Relaxed structures from a DFT study of these cases:
- an antiparallel bilayer of HfSe2 in AbC AcB stacking; under a vertical pressure of 1 GPa, sites lettered from the bottom, anions in capitals
- an antiparallel bilayer of HfSe2 midway between AbC AcB and AbC BaC stacking; under a vertical pressure of 1 GPa, sites lettered from the bottom, anions in capitals
- an antiparallel bilayer of HfSe2 in AbC CbA stacking; under a vertical pressure of 1 GPa, sites lettered from the bottom, anions in capitals
- an antiparallel bilayer of HfSe2 sliding from AbC AcB to AbC BaC stacking; under a vertical pressure of 1 GPa, sites lettered from the bottom, anions in capitals
- an antiparallel bilayer of HfSe2 with its upper layer shifted 1/6 of the cell's long diagonal from AbC CbA stacking; under a vertical pressure of 1 GPa, sites lettered from the bottom, anions in capitals
- an antiparallel bilayer of HfSe2 with its upper layer shifted 5/12 of the cell's long diagonal from AbC CbA stacking; under a vertical pressure of 1 GPa, sites lettered from the bottom, anions in capitals

They can include metastable forms, forms that only their symmetry keeps from distorting, and reference structures, such as a clean host or a free molecule. Many lattices were held, and may come from another functional.

A free-standing sheet (2 Hf and 4 Se atoms), relaxed in r2SCAN+rVV10 under a vertical pressure of 1 GPa:
6
Lattice="3.2462 -1.8742 0 3.2462 1.8742 0 0 0 24" pbc="T T F"
Se 0 0 7.118
Hf 2.164 0 8.671
Se 4.328 0 10.223
Se 4.328 0 13.777
Hf 2.164 0 15.329
Se 0 0 16.882

A free-standing sheet (2 Hf and 4 Se atoms), relaxed in r2SCAN+rVV10 with the layers' lateral shift held under a vertical pressure of 1 GPa:
6
Lattice="3.2462 -1.8742 0 3.2462 1.8742 0 0 0 24" pbc="T T F"
Se 0.002 0 7.229
Hf 2.168 0 8.782
Se 4.322 0 10.334
Se 5.417 0 13.666
Hf 3.242 0 15.219
Se 1.08 0 16.771

A free-standing sheet (2 Hf and 4 Se atoms), relaxed in r2SCAN+rVV10 under a vertical pressure of 1 GPa:
6
Lattice="3.2462 -1.8742 0 3.2462 1.8742 0 0 0 24" pbc="T T F"
Se 0 0 7.365
Hf 2.164 0 8.918
Se 4.328 0 10.471
Se 0 0 13.528
Hf 4.328 0 15.083
Se 2.164 0 16.635

A free-standing sheet (2 Hf and 4 Se atoms), relaxed in r2SCAN+rVV10 with the layers' lateral shift held under a vertical pressure of 1 GPa:
6
Lattice="3.2462 -1.8742 0 3.2462 1.8742 0 0 0 24" pbc="T T F"
Se 6.491 0 7.343
Hf 2.163 0 8.895
Se 4.33 0 10.449
Se 0.539 0 13.551
Hf 4.871 0 15.105
Se 2.706 0 16.657

A free-standing sheet (2 Hf and 4 Se atoms), relaxed in r2SCAN+rVV10 with the layers' lateral shift held under a vertical pressure of 1 GPa:
6
Lattice="3.2462 -1.8742 0 3.2462 1.8742 0 0 0 24" pbc="T T F"
Se 0 0 7.326
Hf 2.165 0 8.878
Se 4.328 0 10.432
Se 1.082 0 13.568
Hf 5.411 0 15.122
Se 3.246 0 16.674

A free-standing sheet (2 Hf and 4 Se atoms), relaxed in rev-vdW-DF2 under a vertical pressure of 1 GPa:
6
Lattice="3.2338 -1.867 0 3.2338 1.867 0 0 0 24" pbc="T T F"
Se 0 0 7.116
Hf 2.156 0 8.693
Se 4.312 0 10.267
Se 4.312 0 13.733
Hf 2.156 0 15.307
Se 0 0 16.884

A free-standing sheet (2 Hf and 4 Se atoms), relaxed in rev-vdW-DF2 with the layers' lateral shift held under a vertical pressure of 1 GPa:
6
Lattice="3.2338 -1.867 0 3.2338 1.867 0 0 0 24" pbc="T T F"
Se 0.001 0 7.221
Hf 2.161 0 8.798
Se 4.305 0 10.374
Se 5.397 0 13.626
Hf 3.228 0 15.203
Se 1.077 0 16.778

A free-standing sheet (2 Hf and 4 Se atoms), relaxed in rev-vdW-DF2 under a vertical pressure of 1 GPa:
6
Lattice="3.2338 -1.867 0 3.2338 1.867 0 0 0 24" pbc="T T F"
Se 0 0 7.357
Hf 2.156 0 8.933
Se 4.312 0 10.511
Se 0 0 13.489
Hf 4.312 0 15.068
Se 2.156 0 16.642

A free-standing sheet (2 Hf and 4 Se atoms), relaxed in rev-vdW-DF2 with the layers' lateral shift held under a vertical pressure of 1 GPa:
6
Lattice="3.2338 -1.867 0 3.2338 1.867 0 0 0 24" pbc="T T F"
Se 6.466 0 7.333
Hf 2.155 0 8.909
Se 4.313 0 10.487
Se 0.536 0 13.512
Hf 4.853 0 15.091
Se 2.695 0 16.666

A free-standing sheet (2 Hf and 4 Se atoms), relaxed in rev-vdW-DF2 with the layers' lateral shift held under a vertical pressure of 1 GPa:
6
Lattice="3.2338 -1.867 0 3.2338 1.867 0 0 0 24" pbc="T T F"
Se -0.001 0 7.316
Hf 2.157 0 8.891
Se 4.311 0 10.469
Se 1.077 0 13.531
Hf 5.391 0 15.109
Se 3.233 0 16.684

A free-standing sheet (2 Hf and 4 Se atoms), relaxed in optB86b-vdW under a vertical pressure of 1 GPa:
6
Lattice="3.229 -1.8642 0 3.229 1.8642 0 0 0 24" pbc="T T F"
Se 0 0 7.111
Hf 2.153 0 8.689
Se 4.305 0 10.266
Se 4.305 0 13.734
Hf 2.153 0 15.311
Se 0 0 16.889

A free-standing sheet (2 Hf and 4 Se atoms), relaxed in optB86b-vdW with the layers' lateral shift held under a vertical pressure of 1 GPa:
6
Lattice="3.229 -1.8642 0 3.229 1.8642 0 0 0 24" pbc="T T F"
Se 0.002 0 7.216
Hf 2.157 0 8.794
Se 4.299 0 10.372
Se 5.388 0 13.627
Hf 3.223 0 15.206
Se 1.075 0 16.784

A free-standing sheet (2 Hf and 4 Se atoms), relaxed in optB86b-vdW under a vertical pressure of 1 GPa:
6
Lattice="3.229 -1.8642 0 3.229 1.8642 0 0 0 24" pbc="T T F"
Se 0 0 7.351
Hf 2.153 0 8.929
Se 4.305 0 10.509
Se 0 0 13.491
Hf 4.305 0 15.072
Se 2.153 0 16.649

A free-standing sheet (2 Hf and 4 Se atoms), relaxed in optB86b-vdW with the layers' lateral shift held under a vertical pressure of 1 GPa:
6
Lattice="3.229 -1.8642 0 3.229 1.8642 0 0 0 24" pbc="T T F"
Se 6.457 0 7.327
Hf 2.152 0 8.905
Se 4.307 0 10.486
Se 0.535 0 13.514
Hf 4.846 0 15.095
Se 2.691 0 16.672

A free-standing sheet (2 Hf and 4 Se atoms), relaxed in optB86b-vdW with the layers' lateral shift held under a vertical pressure of 1 GPa:
6
Lattice="3.229 -1.8642 0 3.229 1.8642 0 0 0 24" pbc="T T F"
Se -0.001 0 7.31
Hf 2.154 0 8.887
Se 4.305 0 10.468
Se 1.076 0 13.532
Hf 5.383 0 15.113
Se 3.228 0 16.69

A free-standing sheet (2 Hf and 4 Se atoms), relaxed in LDA under a vertical pressure of 1 GPa:
6
Lattice="3.182 -1.8371 0 3.182 1.8371 0 0 0 24" pbc="T T F"
Se 0 0 7.2
Hf 2.121 0 8.761
Se 4.243 0 10.322
Se 4.243 0 13.678
Hf 2.121 0 15.239
Se 0 0 16.8

A free-standing sheet (2 Hf and 4 Se atoms), relaxed in LDA with the layers' lateral shift held under a vertical pressure of 1 GPa:
6
Lattice="3.182 -1.8371 0 3.182 1.8371 0 0 0 24" pbc="T T F"
Se 0.001 0 7.305
Hf 2.125 0 8.866
Se 4.238 0 10.428
Se 5.308 0 13.572
Hf 3.177 0 15.135
Se 1.061 0 16.695

A free-standing sheet (2 Hf and 4 Se atoms), relaxed in LDA under a vertical pressure of 1 GPa:
6
Lattice="3.182 -1.8371 0 3.182 1.8371 0 0 0 24" pbc="T T F"
Se 0 0 7.442
Hf 2.121 0 9.002
Se 4.243 0 10.568
Se 0 0 13.432
Hf 4.243 0 14.999
Se 2.121 0 16.557

A free-standing sheet (2 Hf and 4 Se atoms), relaxed in LDA with the layers' lateral shift held under a vertical pressure of 1 GPa:
6
Lattice="3.182 -1.8371 0 3.182 1.8371 0 0 0 24" pbc="T T F"
Se 6.363 0 7.42
Hf 2.122 0 8.98
Se 4.243 0 10.546
Se 0.528 0 13.454
Hf 4.776 0 15.021
Se 2.651 0 16.58

A free-standing sheet (2 Hf and 4 Se atoms), relaxed in LDA with the layers' lateral shift held under a vertical pressure of 1 GPa:
6
Lattice="3.182 -1.8371 0 3.182 1.8371 0 0 0 24" pbc="T T F"
Se 6.363 0 7.403
Hf 2.123 0 8.963
Se 4.242 0 10.528
Se 1.06 0 13.472
Hf 5.305 0 15.037
Se 3.181 0 16.597

A free-standing sheet (2 Hf and 4 Se atoms), relaxed in r2SCAN+rVV10 with the layers' lateral shift held under a vertical pressure of 1 GPa:
6
Lattice="3.2462 -1.8742 0 3.2462 1.8742 0 0 0 24" pbc="T T F"
Se 3.246 1.871 7.285
Hf 2.165 -0.002 8.838
Se 4.328 0.005 10.391
Se 1.082 0.463 13.609
Hf 5.411 0.471 15.162
Se 3.246 0.472 16.715
